Relaxed point defects in HfO2 (P21/c)

Each is one defect in a periodic cell, named by the atoms that it adds and removes. Nearby atoms may have rearranged, and its site needn't be the most stable one. Unless it was free, the lattice is the bulk crystal's, which may come from another functional.

N in place of one O atom (Hf24NO47, atomic moments summing to 0.7 μB), loosely relaxed in r2SCAN:
72
Lattice="5.9795 -5.1809 -5.2321 5.9795 5.1809 -5.2321 3.3849 0 10.4436" pbc="T T T"
O 8.477 0.887 -7.059
Hf 10.186 -0.208 -6.768
Hf 7.304 -2.807 -6.333
Hf 7.306 2.385 -6.323
O 9.017 -1.711 -6.05
O 10.836 1.254 -5.357
O 6.193 -1.258 -5.115
O 11.333 -1.253 -5.13
O 6.215 3.932 -5.121
O 8.046 -3.454 -4.445
O 8.047 1.756 -4.44
Hf 9.76 -2.361 -4.157
Hf 9.761 2.819 -4.156
Hf 6.861 0.231 -3.732
Hf 11.979 0.216 -3.715
O 8.608 -0.837 -3.458
O 5.29 -3.809 -2.754
O 10.408 1.341 -2.749
O 5.297 1.39 -2.742
O 10.897 -1.329 -2.51
O 5.786 3.887 -2.506
N 5.862 -1.267 -2.436
O 7.612 -4.316 -1.828
O 2.494 0.891 -1.841
O 7.592 0.862 -1.823
O 12.723 0.871 -1.833
Hf 14.442 -0.218 -1.559
Hf 4.216 -0.201 -1.508
Hf 9.318 -0.219 -1.548
Hf 6.439 -2.84 -1.082
Hf 6.431 2.39 -1.107
O 3.038 -1.7 -0.808
O 8.16 -1.73 -0.821
O 8.161 3.46 -0.831
O 4.87 1.271 -0.124
O 9.97 1.253 -0.142
O 10.465 -1.258 0.1
O 5.36 -1.243 0.125
O 7.183 -3.467 0.815
O 7.18 1.727 0.783
O 12.284 1.704 0.757
Hf 8.892 -2.373 1.071
Hf 8.898 2.81 1.065
Hf 0.893 0.223 1.516
Hf 6.007 0.231 1.513
Hf 11.104 0.213 1.503
O 2.61 -0.854 1.794
O 7.725 -0.862 1.788
O 12.828 -0.867 1.788
O 7.718 4.307 1.788
O 9.55 -3.847 2.468
O 4.432 1.344 2.485
O 9.544 1.337 2.471
O 4.916 -1.325 2.721
O 10.034 -1.328 2.717
O 10.037 3.852 2.709
O 6.748 0.879 3.399
Hf 3.355 -0.213 3.688
Hf 8.46 -0.209 3.678
Hf 5.551 -2.812 4.108
Hf 5.569 2.378 4.126
O 7.277 -1.725 4.379
O 7.285 3.469 4.4
O 9.116 -3.925 5.077
O 4.005 1.253 5.097
O 9.117 1.262 5.08
O 4.495 -1.26 5.333
O 6.323 1.716 6.006
Hf 7.996 -2.399 6.243
Hf 8.032 2.824 6.293
Hf 5.15 0.221 6.736
O 6.885 -0.89 7.02

N in place of one O atom (Hf24NO47, charge +3, atomic moments summing to 1.6 μB), loosely relaxed in r2SCAN:
72
Lattice="5.9795 -5.1809 -5.2321 5.9795 5.1809 -5.2321 3.3849 0 10.4436" pbc="T T T"
O 8.474 0.842 -7.047
Hf 10.136 -0.25 -6.731
Hf 7.294 2.339 -6.345
O 8.97 -1.814 -5.917
O 10.778 1.284 -5.325
O 6.15 3.832 -5.152
O 6.266 -1.313 -5.122
O 11.356 -1.224 -5.143
O 8.004 1.738 -4.426
Hf 9.937 -2.286 -4.109
Hf 9.701 2.788 -4.137
Hf 6.876 0.196 -3.718
Hf 12.012 0.248 -3.73
O 7.992 -3.386 -3.539
O 8.639 -0.848 -3.44
O 5.404 -3.927 -2.65
O 5.291 1.31 -2.729
O 10.447 1.343 -2.738
O 5.752 -1.322 -2.52
O 10.947 -1.31 -2.521
O 5.778 3.82 -2.51
N 7.966 -3.704 -2.296
O 7.642 0.904 -1.853
O 12.817 0.953 -1.915
O 2.457 0.888 -1.757
Hf 14.435 -0.246 -1.583
Hf 4.161 -0.185 -1.531
Hf 9.339 -0.191 -1.55
Hf 6.461 2.342 -1.107
Hf 6.277 -2.67 -1.025
O 3.006 -1.712 -0.782
O 8.075 -1.652 -0.822
O 8.121 3.575 -0.824
O 4.855 1.281 -0.106
O 10.023 1.265 -0.143
O 10.439 -1.279 0.074
O 5.314 -1.248 0.115
O 7.252 -3.606 0.562
O 7.215 1.692 0.742
O 12.394 1.625 0.751
Hf 8.881 -2.388 1.006
Hf 8.905 2.798 1.067
Hf 0.715 -0.046 1.467
Hf 6.041 0.224 1.508
Hf 11.127 0.201 1.48
O 7.67 -0.963 1.811
O 2.548 -0.799 1.835
O 7.704 4.26 1.821
O 12.81 -0.954 1.861
O 9.532 -3.842 2.437
O 4.495 1.348 2.48
O 9.563 1.315 2.453
O 4.921 -1.339 2.722
O 10.017 -1.329 2.661
O 10.027 3.838 2.712
O 6.78 0.888 3.373
Hf 3.497 -0.284 3.707
Hf 8.449 -0.218 3.673
Hf 10.613 -2.732 3.984
Hf 5.617 -2.832 4.132
Hf 5.58 2.372 4.12
O 7.242 3.496 4.441
O 7.313 -1.71 4.464
O 9.323 -3.958 5.126
O 3.991 1.228 5.058
O 9.106 1.209 5.088
O 4.514 -1.282 5.33
O 6.284 1.665 6.002
Hf 8.048 -2.368 6.313
Hf 7.964 2.715 6.291
Hf 5.118 0.179 6.752
O 6.826 -0.908 7.052

N in place of one O atom (Hf48NO95, charge -1), relaxed in r2SCAN:
144
Lattice="-4.2497 10.3618 -5.2184 -4.2497 -10.3618 -5.2184 -6.8444 0 10.4574" pbc="T T T"
Hf -7.57 0.251 -8.852
O -8.71 -1.356 -7.712
O -6.863 -4.319 -7.02
N -6.878 0.871 -7.008
Hf -10.243 -0.204 -6.743
Hf -8.031 -2.806 -6.302
Hf -8.017 2.343 -6.311
O -6.297 -1.765 -6.028
O -6.325 3.504 -5.985
O -4.492 -9.088 -5.34
O -4.486 -3.928 -5.334
O -9.618 1.26 -5.316
O -4.474 1.268 -5.321
O -4.49 6.436 -5.334
O -9.114 -1.254 -5.097
O -7.296 -3.458 -4.401
O -7.319 1.771 -4.352
O -7.293 6.905 -4.412
Hf -5.576 -7.554 -4.131
Hf -10.685 -2.367 -4.13
Hf -5.571 -2.37 -4.135
Hf -5.58 2.817 -4.128
Hf -5.568 7.999 -4.132
Hf -8.467 -4.962 -3.686
Hf -3.354 -4.965 -3.693
Hf -8.464 0.23 -3.696
Hf -3.353 0.218 -3.695
Hf -8.469 5.406 -3.689
Hf -3.351 5.4 -3.694
O -6.757 -6.05 -3.406
O -11.86 -0.866 -3.407
O -6.744 -0.856 -3.421
O -6.749 4.328 -3.397
O -5.007 -9.023 -2.74
O -10.037 -3.844 -2.718
O -4.922 -3.845 -2.726
O -10.036 1.339 -2.713
O -4.922 1.335 -2.719
O -4.921 6.508 -2.725
O -4.438 -6.511 -2.497
O -9.552 -1.332 -2.488
O -4.441 -1.331 -2.482
O -4.441 3.845 -2.488
O -9.555 3.851 -2.472
O -7.725 -4.311 -1.795
O -2.604 -4.296 -1.811
O -12.832 0.874 -1.801
O -7.733 0.861 -1.786
O -2.606 0.873 -1.801
O -7.727 6.057 -1.789
Hf -6 -5.4 -1.516
Hf -11.119 -0.216 -1.515
Hf -6.008 -0.212 -1.52
Hf -6.008 4.969 -1.519
Hf -8.898 -2.807 -1.08
Hf -3.784 -2.803 -1.082
Hf -8.901 2.373 -1.073
Hf -3.787 2.372 -1.083
Hf -8.896 7.561 -1.071
O -7.187 -6.899 -0.799
O -12.287 -1.725 -0.799
O -7.182 -1.719 -0.802
O -2.077 -1.708 -0.801
O -7.185 3.463 -0.796
O -2.074 3.466 -0.807
O -7.182 8.649 -0.794
O -10.461 -3.927 -0.108
O -5.357 -3.906 -0.118
O -10.466 1.256 -0.105
O -5.363 1.26 -0.113
O -10.466 6.44 -0.102
O -5.355 6.441 -0.111
O -9.984 -6.435 0.13
O -4.905 -6.4 0.142
O -9.978 -1.255 0.118
O -4.875 -1.247 0.124
O -9.987 3.927 0.138
O -4.874 3.929 0.123
O -8.159 -8.634 0.816
O -13.264 -3.466 0.821
O -8.156 -3.457 0.814
O -13.25 1.717 0.782
O -8.158 1.722 0.818
O -3.057 1.729 0.807
O -8.155 6.905 0.819
Hf -6.433 -7.546 1.093
Hf -11.542 -2.373 1.101
Hf -6.438 -2.37 1.092
Hf -11.556 2.808 1.104
Hf -6.442 2.809 1.093
Hf -9.331 -4.961 1.54
Hf -9.337 0.212 1.543
Hf -4.218 0.221 1.533
Hf -9.334 5.403 1.543
O -7.617 -6.046 1.819
O -12.714 -0.887 1.799
O -7.608 -0.865 1.813
O -2.513 -0.873 1.808
O -12.732 4.305 1.831
O -7.616 4.314 1.816
O -10.905 -3.852 2.509
O -5.787 -3.841 2.501
O -10.88 1.343 2.505
O -5.791 1.338 2.501
O -10.898 6.525 2.51
O -10.416 -6.513 2.74
O -10.391 -1.345 2.722
O -5.304 -1.333 2.737
O -5.307 3.848 2.736
O -10.413 9.035 2.743
O -10.418 3.854 2.75
O -8.589 -4.299 3.426
O -8.581 0.872 3.43
O -3.486 0.864 3.427
O -8.591 6.053 3.431
Hf -11.986 -5.399 3.714
Hf -6.874 -5.392 3.709
Hf -12.038 -0.189 3.704
Hf -6.871 -0.216 3.707
Hf -11.989 4.964 3.722
Hf -6.874 4.966 3.707
Hf -9.764 -7.992 4.148
Hf -9.774 -2.793 4.148
Hf -4.648 2.374 4.143
Hf -9.767 2.37 4.154
Hf -9.768 7.567 4.159
O -8.046 -6.889 4.428
O -8.046 -1.717 4.43
O -8.045 3.461 4.429
O -6.216 1.257 5.113
O -10.847 -6.434 5.35
O -10.842 -1.261 5.372
O -5.735 -1.254 5.35
O -10.836 3.93 5.36
O -10.857 9.098 5.351
O -9.017 -3.463 6.039
O -9.007 1.715 6.042
Hf -7.308 -2.368 6.322
Hf -7.301 2.81 6.319
Hf -5.079 0.221 6.754
O -8.477 -0.869 7.049
O -8.479 4.307 7.043
O -6.647 1.336 7.724
Hf -7.727 -0.213 8.947

N in place of one O atom (Hf48NO95, charge +1), loosely relaxed in r2SCAN:
144
Lattice="-4.2497 10.3618 -5.2184 -4.2497 -10.3618 -5.2184 -6.8444 0 10.4574" pbc="T T T"
Hf -7.704 0.088 -8.897
O -8.691 -1.321 -7.682
N -6.614 1.192 -7.35
O -6.857 -4.285 -7.022
Hf -10.293 -0.213 -6.706
Hf -8.043 -2.805 -6.277
Hf -8.052 2.414 -6.326
O -6.365 -1.619 -6.007
O -6.372 3.572 -5.958
O -4.495 -3.923 -5.336
O -4.463 1.244 -5.339
O -9.604 1.269 -5.324
O -4.498 6.427 -5.32
O -9.134 -1.252 -5.081
O -7.219 1.605 -4.56
O -7.278 -3.463 -4.424
O -7.308 6.87 -4.414
Hf -5.576 2.806 -4.153
Hf -5.566 -7.546 -4.111
Hf -10.696 -2.365 -4.106
Hf -5.574 -2.353 -4.13
Hf -5.62 7.954 -4.129
Hf -8.468 -4.959 -3.688
Hf -3.344 -4.948 -3.688
Hf -8.462 0.218 -3.693
Hf -3.353 0.213 -3.694
Hf -8.484 5.381 -3.665
Hf -3.364 5.393 -3.691
O -6.753 -6.06 -3.404
O -11.872 -0.853 -3.381
O -6.768 -0.893 -3.377
O -6.787 4.251 -3.366
O -4.955 -9.047 -2.709
O -10.034 -3.844 -2.716
O -4.93 -3.833 -2.722
O -10.035 1.33 -2.706
O -4.909 1.336 -2.725
O -4.93 6.519 -2.712
O -4.448 -6.491 -2.49
O -9.556 -1.324 -2.474
O -4.443 -1.322 -2.487
O -9.579 3.838 -2.45
O -4.437 3.85 -2.486
O -7.723 -4.298 -1.803
O -2.611 -4.276 -1.816
O -7.701 0.914 -1.834
O -2.584 0.883 -1.804
O -7.721 6.052 -1.793
O -12.873 0.88 -1.707
Hf -6.021 -5.386 -1.509
Hf -11.13 -0.208 -1.492
Hf -6.008 -0.211 -1.514
Hf -6.011 4.951 -1.509
Hf -8.897 -2.794 -1.075
Hf -3.807 -2.804 -1.085
Hf -8.9 2.369 -1.06
Hf -3.777 2.375 -1.083
Hf -8.908 7.537 -1.069
O -7.196 -6.885 -0.773
O -12.298 -1.73 -0.794
O -7.188 -1.702 -0.775
O -2.095 -1.712 -0.794
O -7.194 3.471 -0.768
O -2.041 3.453 -0.793
O -7.199 8.639 -0.776
O -12.359 3.367 -0.649
O -10.459 -3.921 -0.108
O -5.366 -3.923 -0.105
O -10.489 1.265 -0.075
O -5.337 1.262 -0.11
O -10.475 6.423 -0.091
O -5.355 6.439 -0.101
O -9.982 -6.429 0.131
O -4.886 -6.431 0.145
O -9.983 -1.252 0.13
O -4.87 -1.255 0.13
O -4.862 3.923 0.126
O -9.997 3.92 0.16
O -8.162 -8.646 0.836
O -13.269 -3.481 0.812
O -8.146 -3.471 0.821
O -8.139 1.702 0.807
O -3.008 1.699 0.8
O -8.158 6.905 0.827
Hf -6.447 -7.56 1.108
Hf -11.551 -2.389 1.087
Hf -6.427 -2.383 1.106
Hf -6.431 2.807 1.1
Hf -11.491 2.833 1.215
Hf -9.324 -4.952 1.531
Hf -9.294 0.204 1.539
Hf -4.214 0.217 1.532
Hf -9.319 5.409 1.549
O -13.312 1.738 1.698
O -12.747 -0.909 1.797
O -7.595 -0.887 1.831
O -2.501 -0.881 1.828
O -7.614 4.305 1.823
O -12.697 4.363 1.838
O -7.654 -6.1 1.884
O -5.811 -3.876 2.525
O -10.893 -3.85 2.508
O -10.799 1.332 2.52
O -5.778 1.33 2.502
O -10.888 6.528 2.519
O -10.437 -6.503 2.717
O -5.287 -1.352 2.741
O -10.413 -1.334 2.738
O -5.296 3.848 2.736
O -10.415 3.847 2.764
O -10.417 9.036 2.753
O -8.551 0.86 3.442
O -3.484 0.874 3.431
O -8.582 6.046 3.431
O -8.609 -4.349 3.459
Hf -12.008 -5.373 3.716
Hf -11.943 -0.225 3.67
Hf -6.852 -0.223 3.717
Hf -11.999 4.99 3.734
Hf -6.86 4.969 3.704
Hf -6.904 -5.436 3.755
Hf -9.837 -7.918 4.044
Hf -9.757 -2.806 4.16
Hf -9.741 2.355 4.163
Hf -4.656 2.378 4.152
Hf -9.763 7.542 4.151
O -8.035 -1.734 4.429
O -8.04 3.465 4.428
O -11.16 -9.117 5.144
O -6.211 1.257 5.12
O -10.893 9.045 5.346
O -10.822 -6.452 5.353
O -10.841 -1.27 5.36
O -5.731 -1.258 5.362
O -10.852 3.911 5.363
O -9.024 -3.451 6.041
O -9.011 1.711 6.043
Hf -7.301 -2.375 6.325
Hf -7.319 2.815 6.296
Hf -5.087 0.211 6.771
O -8.489 4.313 7.049
O -8.476 -0.875 7.056
O -6.664 1.35 7.713
Hf -7.74 -0.236 8.929

N in place of one O atom (Hf48NO95, charge +2, atomic moments summing to 0.7 μB), loosely relaxed in r2SCAN:
144
Lattice="-4.2497 10.3618 -5.2184 -4.2497 -10.3618 -5.2184 -6.8444 0 10.4574" pbc="T T T"
Hf -7.67 0.135 -9.02
O -9.017 1.346 -7.922
O -8.655 -1.313 -7.704
O -6.859 -4.316 -7.024
Hf -10.254 -0.231 -6.724
Hf -8.028 -2.824 -6.299
Hf -8.189 2.549 -6.325
N -6.847 0.893 -6.121
O -6.291 -1.749 -6.012
O -6.356 3.443 -6.016
O -4.505 -9.126 -5.35
O -4.481 -3.935 -5.328
O -9.562 1.273 -5.282
O -4.395 1.253 -5.32
O -4.485 6.429 -5.342
O -9.14 -1.284 -5.101
O -7.014 1.329 -4.794
O -7.299 -3.482 -4.422
O -7.29 6.866 -4.416
Hf -5.595 -7.537 -4.151
Hf -10.725 -2.402 -4.13
Hf -5.591 -2.393 -4.119
Hf -5.47 2.835 -4.141
Hf -5.599 7.956 -4.137
Hf -8.498 -4.966 -3.701
Hf -3.355 -4.951 -3.702
Hf -3.321 0.222 -3.683
Hf -8.478 5.394 -3.668
Hf -3.333 5.413 -3.687
Hf -8.547 0.114 -3.646
O -6.785 -6.053 -3.41
O -11.876 -0.895 -3.375
O -6.805 -0.941 -3.373
O -6.801 4.176 -3.403
O -10.055 -3.836 -2.711
O -4.933 -3.836 -2.716
O -10.058 1.313 -2.697
O -4.911 1.349 -2.743
O -4.927 6.512 -2.727
O -4.499 -6.458 -2.513
O -9.553 -1.318 -2.478
O -4.455 -1.319 -2.488
O -9.569 3.836 -2.473
O -4.431 3.851 -2.505
O -7.654 1.001 -1.97
O -7.75 -4.28 -1.808
O -2.622 -4.313 -1.809
O -12.856 0.869 -1.768
O -2.608 0.868 -1.807
O -7.707 6.048 -1.823
Hf -6.072 -5.348 -1.525
Hf -11.155 -0.208 -1.487
Hf -6.01 -0.215 -1.536
Hf -6.012 4.942 -1.519
Hf -3.801 -2.807 -1.083
Hf -8.903 2.378 -1.074
Hf -3.786 2.366 -1.081
Hf -8.909 7.54 -1.083
Hf -8.921 -2.796 -1.046
O -7.17 -6.901 -0.784
O -7.225 -1.657 -0.765
O -2.081 -1.731 -0.8
O -7.208 3.489 -0.763
O -2.072 3.462 -0.799
O -7.191 8.645 -0.798
O -12.34 -1.682 -0.727
O -10.493 -3.903 -0.084
O -5.367 -3.928 -0.106
O -5.345 1.249 -0.12
O -10.473 1.255 -0.088
O -10.47 6.423 -0.104
O -5.364 6.418 -0.116
O -9.967 -6.429 0.129
O -4.878 -6.443 0.149
O -10.011 -1.253 0.141
O -4.871 -1.266 0.123
O -9.994 3.905 0.141
O -4.875 3.909 0.112
O -8.155 -8.663 0.817
O -8.152 -3.473 0.808
O -13.288 -3.426 0.846
O -8.125 1.663 0.767
O -3.023 1.701 0.8
O -8.161 6.87 0.798
O -13.31 1.701 0.911
Hf -6.479 -7.564 1.125
Hf -6.442 -2.367 1.1
Hf -11.579 -2.35 1.136
Hf -11.569 2.783 1.122
Hf -6.439 2.8 1.095
Hf -9.341 -4.96 1.54
Hf -9.323 0.212 1.539
Hf -4.211 0.208 1.528
Hf -9.336 5.371 1.54
O -7.632 -6.063 1.835
O -7.62 -0.887 1.839
O -2.473 -0.871 1.821
O -12.75 4.296 1.834
O -7.628 4.279 1.84
O -12.778 -0.79 1.958
O -5.788 -3.856 2.508
O -10.908 -3.85 2.516
O -10.914 1.307 2.537
O -5.764 1.325 2.501
O -10.906 6.49 2.507
O -10.392 -1.363 2.744
O -5.292 -1.339 2.734
O -10.43 3.829 2.75
O -5.302 3.848 2.735
O -10.417 9.007 2.739
O -10.416 -6.524 2.753
O -8.589 -4.329 3.432
O -8.57 0.878 3.415
O -3.429 0.894 3.409
O -8.583 6.055 3.429
Hf -11.98 -5.397 3.713
Hf -6.881 -5.418 3.725
Hf -6.86 -0.228 3.711
Hf -12.002 4.966 3.698
Hf -6.864 4.967 3.714
Hf -11.858 -0.277 3.807
Hf -9.719 2.373 4.144
Hf -4.647 2.37 4.139
Hf -9.764 7.532 4.139
Hf -9.779 -7.985 4.164
Hf -9.738 -2.839 4.156
O -8.04 -1.726 4.435
O -8.034 3.472 4.444
O -8.061 -6.924 4.456
O -6.208 1.253 5.112
O -5.726 -1.267 5.347
O -10.871 9.089 5.329
O -10.857 -6.448 5.361
O -10.826 -1.273 5.37
O -10.857 3.923 5.358
O -9.007 -3.475 6.04
O -8.987 1.724 6.05
Hf -7.289 -2.39 6.316
Hf -7.284 2.809 6.328
Hf -5.092 0.204 6.761
O -8.474 -0.886 7.039
O -8.472 4.317 7.041
O -6.648 1.324 7.728
Hf -7.749 -0.233 8.908

Y in place of one Hf atom (Hf23O48Y, charge +1), loosely relaxed in r2SCAN:
72
Lattice="5.9795 -5.1809 -5.2321 5.9795 5.1809 -5.2321 3.3849 0 10.4436" pbc="T T T"
O 8.427 0.795 -7.015
Hf 10.135 -0.259 -6.717
Hf 7.284 2.359 -6.342
O 8.945 -1.85 -5.891
O 10.836 1.245 -5.342
O 6.12 3.789 -5.233
O 6.275 -1.296 -5.126
O 11.323 -1.253 -5.101
O 8.011 1.762 -4.438
Hf 9.76 2.774 -4.167
Hf 9.847 -2.325 -4.044
Hf 6.879 0.221 -3.725
Hf 12.002 0.231 -3.739
O 8.663 -0.753 -3.461
O 7.992 -3.298 -3.425
O 5.279 1.3 -2.734
O 10.458 1.352 -2.743
O 5.239 -3.838 -2.635
O 5.782 -1.297 -2.53
O 10.913 -1.321 -2.5
O 5.686 3.773 -2.453
O 7.909 -3.954 -2.069
O 7.63 0.933 -1.85
O 12.803 0.937 -1.907
O 2.441 0.859 -1.738
Hf 14.445 -0.245 -1.574
Hf 4.18 -0.201 -1.535
Hf 9.324 -0.172 -1.545
Hf 6.354 -2.733 -1.122
Hf 6.421 2.359 -1.092
O 3.034 -1.745 -0.829
O 8.095 -1.622 -0.821
O 8.106 3.585 -0.82
O 4.843 1.261 -0.098
O 10.011 1.278 -0.148
O 5.356 -1.272 0.084
O 10.444 -1.261 0.087
O 7.252 -3.593 0.584
O 7.215 1.691 0.751
O 12.36 1.658 0.77
Hf 8.878 -2.38 0.989
Hf 8.902 2.811 1.048
Y 0.811 0.037 1.485
Hf 6.038 0.208 1.498
Hf 11.126 0.213 1.49
O 2.753 -0.876 1.826
O 7.692 -0.944 1.807
O 7.695 4.254 1.824
O 12.786 -0.942 1.856
O 9.538 -3.845 2.407
O 4.526 1.333 2.489
O 9.552 1.33 2.451
O 5.022 -1.333 2.743
O 10.01 -1.329 2.657
O 10.034 3.845 2.676
O 6.799 0.901 3.38
Hf 3.492 -0.27 3.663
Hf 8.453 -0.216 3.678
Hf 10.591 -2.741 3.971
Hf 5.629 -2.821 4.131
Hf 5.583 2.371 4.128
O 7.204 3.53 4.45
O 7.315 -1.702 4.454
O 9.219 -3.884 5.036
O 4.023 1.236 5.064
O 9.101 1.202 5.094
O 4.511 -1.276 5.319
O 6.304 1.682 6.015
Hf 8.064 -2.378 6.32
Hf 7.99 2.755 6.298
Hf 5.126 0.186 6.735
O 6.842 -0.889 7.037

Y in place of one Hf atom (Hf47O96Y, charge -1), relaxed in r2SCAN:
144
Lattice="-4.2497 10.3618 -5.2184 -4.2497 -10.3618 -5.2184 -6.8444 0 10.4574" pbc="T T T"
Y -7.609 0.182 -8.927
O -8.777 -1.411 -7.672
O -6.863 -4.312 -7.027
O -6.823 0.893 -6.914
Hf -10.264 -0.213 -6.732
Hf -8.048 -2.821 -6.298
Hf -8.041 2.36 -6.293
O -6.328 -1.732 -6.013
O -6.324 3.476 -6.009
O -4.544 -9.057 -5.405
O -4.489 -3.919 -5.338
O -9.613 1.243 -5.295
O -4.471 1.262 -5.321
O -4.497 6.409 -5.335
O -9.123 -1.259 -5.078
O -7.299 -3.466 -4.401
O -7.314 1.743 -4.368
O -7.313 6.893 -4.415
Hf -5.569 -7.566 -4.129
Hf -10.689 -2.373 -4.121
Hf -5.582 -2.375 -4.133
Hf -5.58 2.804 -4.131
Hf -5.598 7.97 -4.139
Hf -8.468 -4.97 -3.686
Hf -3.351 -4.961 -3.696
Hf -8.476 0.218 -3.677
Hf -3.356 0.219 -3.694
Hf -8.474 5.39 -3.69
Hf -3.352 5.389 -3.701
O -6.752 -6.055 -3.408
O -11.862 -0.871 -3.399
O -6.757 -0.869 -3.409
O -6.754 4.313 -3.408
O -10.036 -3.849 -2.718
O -4.929 -3.847 -2.728
O -10.044 1.336 -2.703
O -4.933 1.328 -2.722
O -4.928 6.474 -2.736
O -5.013 -8.976 -2.65
O -4.422 -6.499 -2.494
O -9.557 -1.338 -2.474
O -4.451 -1.335 -2.495
O -9.547 3.842 -2.486
O -4.441 3.835 -2.491
O -7.727 -4.32 -1.795
O -2.614 -4.307 -1.803
O -12.841 0.864 -1.79
O -7.733 0.86 -1.782
O -2.626 0.868 -1.809
O -7.727 6.046 -1.796
Hf -6.004 -5.408 -1.523
Hf -11.125 -0.222 -1.504
Hf -6.012 -0.219 -1.519
Hf -6.007 4.958 -1.524
Hf -8.899 -2.814 -1.077
Hf -3.802 -2.81 -1.09
Hf -8.903 2.37 -1.071
Hf -3.786 2.373 -1.081
Hf -8.898 7.554 -1.074
O -7.182 -6.91 -0.8
O -12.304 -1.718 -0.781
O -7.184 -1.728 -0.802
O -2.124 -1.708 -0.811
O -7.183 3.454 -0.8
O -2.087 3.476 -0.804
O -7.193 8.638 -0.787
O -10.455 -3.942 -0.112
O -5.368 -3.931 -0.114
O -10.463 1.251 -0.101
O -5.36 1.254 -0.114
O -10.466 6.441 -0.102
O -5.362 6.431 -0.112
O -9.98 -6.443 0.13
O -4.879 -6.437 0.124
O -9.978 -1.262 0.131
O -4.882 -1.257 0.12
O -9.965 3.936 0.122
O -4.875 3.924 0.123
O -8.157 -8.638 0.817
O -13.274 -3.466 0.822
O -8.158 -3.458 0.816
O -8.158 1.721 0.82
O -3.057 1.727 0.811
O -13.243 1.827 0.779
O -8.156 6.9 0.818
Hf -6.437 -7.558 1.096
Hf -11.531 -2.389 1.11
Hf -6.441 -2.374 1.09
Hf -11.551 2.821 1.087
Hf -6.441 2.804 1.09
Hf -9.327 -4.969 1.537
Hf -9.333 0.212 1.545
Hf -4.221 0.216 1.527
Hf -9.332 5.399 1.543
O -7.604 -6.041 1.802
O -7.603 -0.864 1.809
O -2.511 -0.863 1.796
O -12.713 4.342 1.816
O -7.611 4.31 1.811
O -12.609 -0.912 1.872
O -10.894 -3.855 2.513
O -5.782 -3.842 2.496
O -10.885 1.341 2.515
O -5.792 1.337 2.496
O -10.899 6.521 2.509
O -10.418 -6.507 2.737
O -5.302 -1.34 2.733
O -5.302 3.842 2.733
O -10.41 9.03 2.718
O -10.338 -1.345 2.762
O -10.41 3.856 2.751
O -8.577 -4.305 3.421
O -8.578 0.873 3.431
O -3.503 0.851 3.43
O -8.583 6.043 3.428
Hf -11.991 -5.399 3.717
Hf -6.856 -5.388 3.699
Hf -11.981 -0.226 3.724
Hf -6.866 -0.218 3.701
Hf -11.99 4.959 3.715
Hf -6.871 4.958 3.704
Hf -4.651 2.369 4.141
Hf -9.755 -7.977 4.152
Hf -9.753 -2.809 4.152
Hf -9.763 2.373 4.152
Hf -9.777 7.554 4.15
O -8.021 -6.875 4.392
O -8.032 -1.721 4.429
O -8.041 3.457 4.426
O -6.216 1.254 5.106
O -5.727 -1.253 5.34
O -10.923 9.016 5.268
O -10.855 -6.421 5.351
O -10.851 -1.262 5.362
O -10.845 3.912 5.357
O -9.017 -3.453 6.044
O -9.012 1.716 6.043
Hf -7.297 -2.369 6.317
Hf -7.299 2.803 6.318
Hf -5.082 0.217 6.752
O -8.483 -0.87 7.032
O -8.477 4.303 7.042
O -6.642 1.329 7.703
Hf -7.745 -0.221 8.924

Sc in place of one Hf atom (Hf23O48Sc, charge +2, atomic moments summing to 0.9 μB), loosely relaxed in r2SCAN:
72
Lattice="5.9795 -5.1809 -5.2321 5.9795 5.1809 -5.2321 3.3849 0 10.4436" pbc="T T T"
O 8.451 0.836 -7.023
Hf 10.158 -0.239 -6.733
Hf 7.276 2.369 -6.331
O 8.947 -1.83 -5.894
O 10.825 1.261 -5.34
O 6.165 3.852 -5.157
O 6.263 -1.287 -5.129
O 11.322 -1.249 -5.112
O 8.038 1.711 -4.436
Hf 9.746 2.792 -4.151
Hf 9.865 -2.345 -4.064
Hf 6.852 0.212 -3.718
Hf 12.013 0.23 -3.734
O 7.982 -3.42 -3.527
O 8.612 -0.837 -3.428
O 5.282 -3.874 -2.659
O 5.289 1.319 -2.727
O 10.45 1.34 -2.744
O 5.772 -1.311 -2.529
O 10.913 -1.323 -2.51
O 5.74 3.824 -2.481
O 7.886 -3.94 -2.138
O 7.641 0.929 -1.852
O 12.807 0.944 -1.902
O 2.461 0.879 -1.753
Hf 4.182 -0.191 -1.536
Hf 9.342 -0.173 -1.536
Hf 14.464 -0.227 -1.55
Hf 6.333 -2.74 -1.113
Hf 6.43 2.375 -1.103
O 3.022 -1.721 -0.801
O 8.089 -1.632 -0.825
O 8.104 3.592 -0.815
O 4.851 1.267 -0.104
O 10.012 1.279 -0.142
O 5.348 -1.269 0.085
O 10.443 -1.262 0.084
O 7.261 -3.607 0.568
O 7.22 1.692 0.742
O 12.365 1.65 0.762
Hf 8.887 -2.394 0.997
Hf 8.907 2.814 1.061
Sc 0.762 0.036 1.506
Hf 6.043 0.213 1.491
Hf 11.121 0.213 1.496
O 7.685 -0.955 1.803
O 2.612 -0.881 1.823
O 7.7 4.256 1.832
O 12.779 -0.948 1.869
O 9.542 -3.846 2.422
O 4.52 1.328 2.484
O 9.554 1.331 2.46
O 4.956 -1.331 2.718
O 10.01 -1.329 2.666
O 10.035 3.85 2.698
O 6.797 0.9 3.372
Hf 3.465 -0.249 3.656
Hf 8.458 -0.209 3.68
Hf 10.594 -2.744 3.988
Hf 5.618 -2.816 4.13
Hf 5.596 2.374 4.131
O 7.311 -1.703 4.448
O 7.239 3.524 4.451
O 9.259 -3.907 5.085
O 4.02 1.243 5.058
O 9.108 1.226 5.099
O 4.505 -1.27 5.315
O 6.319 1.681 6.011
Hf 8.076 -2.404 6.315
Hf 8.011 2.782 6.306
Hf 5.136 0.19 6.732
O 6.84 -0.907 7.042
